Relaxed structures: P63mc ZnO(11-20) on I-42d ZnGeP2(100)

2 cells of ZnO(11-20) on 1 of ZnGeP2(100), with [1-100] along [010]; the film is strained by +2.7% and −3.0% in the plane and +0.5% along its normal. The learned potential PET-MAD placed the film on the substrate, for up to three pairs of terminations. DFT then relaxed up to 6 Å on each side of the interface, with the rest of the substrate held and the rest of the film rigid, and the same atoms of each slab alone.

The strained slab of P63mc ZnO(11-20) alone (56 O and 56 Zn atoms), relaxed in r2SCAN+rVV10:
112
Lattice="5.4322 0 0 0 10.6814 0 0 0 34.56" pbc="T T F"
O 4.258 1.044 6.743
O 0.751 3.714 6.742
O 4.259 6.384 6.742
O 0.751 9.054 6.742
Zn 0.475 1.897 6.981
Zn 4.535 4.567 6.983
Zn 0.476 7.238 6.981
Zn 4.536 9.909 6.984
Zn 3.373 1.74 8.32
Zn 1.636 4.412 8.319
Zn 3.373 7.081 8.32
Zn 1.636 9.752 8.318
O 1.548 1.043 8.365
O 3.461 3.713 8.366
O 1.549 6.384 8.365
O 3.461 9.053 8.366
O 4.277 1.054 9.97
Zn 0.686 1.747 10.005
O 0.733 3.724 9.97
Zn 4.323 4.418 10.004
O 4.277 6.394 9.97
Zn 0.687 7.088 10.005
O 0.733 9.065 9.969
Zn 4.323 9.758 10.004
O 1.577 1.045 11.604
Zn 3.419 1.737 11.597
O 3.432 3.716 11.603
Zn 1.59 4.408 11.596
O 1.578 6.386 11.604
Zn 3.419 7.078 11.597
O 3.432 9.056 11.603
Zn 1.59 9.749 11.596
O 4.296 1.05 13.218
Zn 0.705 1.739 13.218
O 0.715 3.72 13.216
Zn 4.301 4.409 13.217
O 4.296 6.391 13.218
Zn 0.705 7.079 13.218
O 0.715 9.06 13.216
Zn 4.301 9.75 13.217
O 1.58 1.05 14.842
Zn 3.421 1.739 14.842
O 3.431 3.72 14.84
Zn 1.585 4.409 14.841
O 1.58 6.391 14.842
Zn 3.421 7.079 14.842
O 3.431 9.06 14.84
Zn 1.585 9.75 14.841
O 4.296 1.05 16.466
Zn 0.705 1.739 16.466
O 0.715 3.72 16.464
Zn 4.301 4.409 16.465
O 4.296 6.391 16.466
Zn 0.705 7.079 16.466
O 0.715 9.06 16.464
Zn 4.301 9.75 16.465
O 1.58 1.05 18.09
Zn 3.421 1.739 18.09
O 3.431 3.72 18.088
Zn 1.585 4.409 18.089
O 1.58 6.391 18.09
Zn 3.421 7.079 18.09
O 3.431 9.06 18.088
Zn 1.585 9.75 18.089
O 4.296 1.05 19.714
Zn 0.705 1.739 19.714
O 0.715 3.72 19.712
Zn 4.301 4.409 19.713
O 4.296 6.391 19.714
Zn 0.705 7.079 19.714
O 0.715 9.06 19.712
Zn 4.301 9.75 19.713
O 1.58 1.05 21.338
Zn 3.421 1.739 21.338
O 3.431 3.72 21.336
Zn 1.585 4.409 21.337
O 1.58 6.391 21.338
Zn 3.421 7.079 21.338
O 3.431 9.06 21.336
Zn 1.585 9.75 21.337
O 4.296 1.05 22.962
Zn 0.705 1.739 22.962
O 0.715 3.72 22.96
Zn 4.301 4.409 22.961
O 4.296 6.391 22.962
Zn 0.705 7.079 22.962
O 0.715 9.06 22.96
Zn 4.301 9.75 22.961
O 1.561 1.057 24.592
Zn 3.403 1.752 24.558
O 3.447 3.727 24.59
Zn 1.605 4.423 24.556
O 1.561 6.398 24.592
Zn 3.403 7.093 24.558
O 3.447 9.068 24.59
Zn 1.605 9.763 24.556
O 4.264 1.043 26.197
Zn 0.655 1.744 26.243
O 0.744 3.713 26.195
Zn 4.352 4.413 26.242
O 4.264 6.384 26.197
Zn 0.655 7.084 26.243
O 0.744 9.054 26.195
Zn 4.352 9.754 26.242
Zn 3.189 1.899 27.581
Zn 1.819 4.57 27.576
Zn 3.189 7.239 27.581
Zn 1.819 9.91 27.576
O 1.54 1.044 27.818
O 3.466 3.713 27.818
O 1.54 6.384 27.818
O 3.466 9.054 27.818

The interface (18 Ge, 56 O, 36 P and 74 Zn atoms), relaxed in r2SCAN+rVV10:
184
Lattice="5.4322 0 0 0 10.6814 0 0 0 60.48" pbc="T T F"
P 0.943 2.16 6.97
P 4.784 3.75 7.062
Ge 2.767 2.897 8.384
Ge 0.439 5.463 8.431
Zn 0.286 0.52 8.498
Zn 2.168 7.295 8.693
P 1.314 9.345 9.611
P 3.925 1.32 9.689
P 4.154 6.573 9.67
P 1.47 4.04 9.941
Ge 5.351 8.049 11.013
Zn 5.408 2.621 11.059
Ge 2.682 10.638 11.061
Zn 2.788 5.4 11.21
P 1.363 1.303 12.44
P 1.297 6.748 12.434
P 4.054 9.352 12.413
P 4.106 3.991 12.486
Zn 0 0 13.799
Ge 2.716 2.67 13.799
Ge 0 5.341 13.799
Zn 2.716 8.011 13.799
P 1.358 4.005 15.134
P 4.051 1.335 15.157
P 4.097 6.676 15.157
P 1.358 9.346 15.18
Ge 2.716 0 16.515
Zn 0 2.67 16.515
Zn 2.716 5.341 16.515
Ge 0 8.011 16.515
P 1.381 1.335 17.873
P 4.074 4.005 17.896
P 1.335 6.676 17.873
P 4.074 9.346 17.85
Zn 0 0 19.231
Ge 2.716 2.67 19.231
Ge 0 5.341 19.231
Zn 2.716 8.011 19.231
P 4.051 1.335 20.589
P 1.358 4.005 20.567
P 4.097 6.676 20.589
P 1.358 9.346 20.612
Ge 2.716 0 21.947
Zn 0 2.67 21.947
Zn 2.716 5.341 21.947
Ge 0 8.011 21.947
P 1.381 1.335 23.305
P 4.074 4.005 23.328
P 1.335 6.676 23.305
P 4.074 9.346 23.283
Zn 0 0 24.664
Ge 2.716 2.67 24.664
Ge 0 5.341 24.664
Zn 2.716 8.011 24.664
P 4.015 1.297 26.026
P 1.372 4.026 25.99
P 4.159 6.745 26.039
P 1.373 9.342 26.046
Zn 5.403 2.667 27.281
Zn 2.722 5.42 27.317
Ge 2.712 10.618 27.428
Ge 0.092 8.046 27.462
P 1.263 1.272 28.647
P 4.127 4.102 28.612
P 1.403 6.675 28.82
P 4.124 9.336 28.866
Ge 2.517 2.884 29.689
Ge 5.172 5.631 30.132
Zn 5.185 0.345 30.223
Zn 3.011 7.704 30.238
P 1.169 4.002 31.152
P 3.233 1.418 31.263
O 3.25 8.1 32.196
O 0.028 0.023 32.289
Zn 0.31 2.058 32.331
Zn 3.543 10.027 32.42
Zn 3.024 4.528 32.487
Zn 4.931 7.087 32.496
O 3.711 2.412 32.554
O 4.725 5.247 32.88
Zn 2.42 7.277 33.926
O 0.569 7.955 33.887
Zn 0.764 9.94 33.917
Zn 0.524 4.517 34.149
O 2.633 10.555 34.078
Zn 2.664 1.827 34.192
O 0.86 2.56 34.15
O 2.299 5.331 34.166
Zn 5.244 7.247 35.618
O 3.368 7.899 35.566
O 5.328 10.566 35.606
Zn 5.319 1.855 35.69
O 3.519 2.642 35.715
Zn 3.361 4.64 35.655
Zn 3.493 9.854 35.688
O 5.192 5.299 35.79
O 0.698 7.947 37.242
Zn 2.591 1.904 37.288
O 0.754 2.578 37.298
Zn 0.719 4.554 37.298
O 2.536 5.283 37.324
Zn 2.549 7.246 37.261
Zn 0.745 9.919 37.267
O 2.594 10.605 37.269
Zn 5.285 1.908 38.899
O 3.443 2.596 38.899
Zn 3.448 4.578 38.898
O 5.294 5.268 38.897
Zn 5.285 7.249 38.899
O 3.443 7.937 38.899
Zn 3.448 9.919 38.898
O 5.294 10.608 38.897
Zn 2.569 1.908 40.523
O 0.727 2.596 40.523
Zn 0.732 4.578 40.522
O 2.578 5.268 40.521
Zn 2.569 7.249 40.523
O 0.727 7.937 40.523
Zn 0.732 9.919 40.522
O 2.578 10.608 40.521
Zn 5.285 1.908 42.147
O 3.443 2.596 42.147
Zn 3.448 4.578 42.146
O 5.294 5.268 42.145
Zn 5.285 7.249 42.147
O 3.443 7.937 42.147
Zn 3.448 9.919 42.146
O 5.294 10.608 42.145
Zn 2.569 1.908 43.771
O 0.727 2.596 43.771
Zn 0.732 4.578 43.77
O 2.578 5.268 43.769
Zn 2.569 7.249 43.771
O 0.727 7.937 43.771
Zn 0.732 9.919 43.77
O 2.578 10.608 43.769
Zn 5.285 1.908 45.395
O 3.443 2.596 45.395
Zn 3.448 4.578 45.394
O 5.294 5.268 45.393
Zn 5.285 7.249 45.395
O 3.443 7.937 45.395
Zn 3.448 9.919 45.394
O 5.294 10.608 45.393
Zn 2.569 1.908 47.019
O 0.727 2.596 47.019
Zn 0.732 4.578 47.018
O 2.578 5.268 47.017
Zn 2.569 7.249 47.019
O 0.727 7.937 47.019
Zn 0.732 9.919 47.018
O 2.578 10.608 47.017
Zn 5.285 1.908 48.643
O 3.443 2.596 48.643
Zn 3.448 4.578 48.642
O 5.294 5.268 48.641
Zn 5.285 7.249 48.643
O 3.443 7.937 48.643
Zn 3.448 9.919 48.642
O 5.294 10.608 48.641
Zn 2.55 1.895 50.239
Zn 0.753 4.565 50.238
Zn 2.55 7.235 50.239
Zn 0.753 9.905 50.238
O 0.709 2.59 50.273
O 2.594 5.261 50.271
O 0.709 7.93 50.273
O 2.594 10.601 50.271
Zn 5.234 1.903 51.924
O 3.411 2.603 51.878
Zn 3.5 4.574 51.923
O 5.324 5.274 51.876
Zn 5.234 7.244 51.924
O 3.411 7.944 51.878
Zn 3.5 9.915 51.923
O 5.324 10.615 51.876
Zn 2.336 1.748 53.262
Zn 0.966 4.418 53.257
Zn 2.336 7.089 53.262
Zn 0.966 9.758 53.257
O 0.688 2.603 53.499
O 2.614 5.274 53.499
O 0.688 7.944 53.499
O 2.614 10.615 53.499
